Relaxed structures from a DFT study of a free-standing 0.75 nm thick (110) film of CoSi2 (Fm-3m); 4 atomic layers

They can include metastable forms, forms that only their symmetry keeps from distorting, and reference structures, such as a clean host or a free molecule. Many lattices were held, and may come from another functional.

A film (4 Co and 8 Si atoms), relaxed in PBEsol:
12
Lattice="3.757 0 0 0 5.3132 0 0 0 20.6" pbc="T T F"
Si 0 1.322 7.529
Co 1.878 2.657 7.455
Si 0 3.992 7.529
Si 1.878 1.337 9.325
Si 1.878 3.976 9.325
Co 0 0 9.394
Co 1.878 2.657 11.206
Si 0 1.32 11.275
Si 0 3.993 11.275
Co 0 0 13.145
Si 1.878 1.335 13.071
Si 1.878 3.978 13.071

A film (4 Co and 8 Si atoms), relaxed in r2SCAN:
12
Lattice="3.757 0 0 0 5.3132 0 0 0 20.6" pbc="T T F"
Si 0 1.328 7.54
Co 1.878 2.657 7.45
Si 0 3.985 7.54
Si 1.878 1.338 9.323
Si 1.878 3.975 9.323
Co 0 0 9.391
Co 1.878 2.657 11.209
Si 0 1.318 11.277
Si 0 3.995 11.277
Co 0 0 13.15
Si 1.878 1.328 13.06
Si 1.878 3.985 13.06
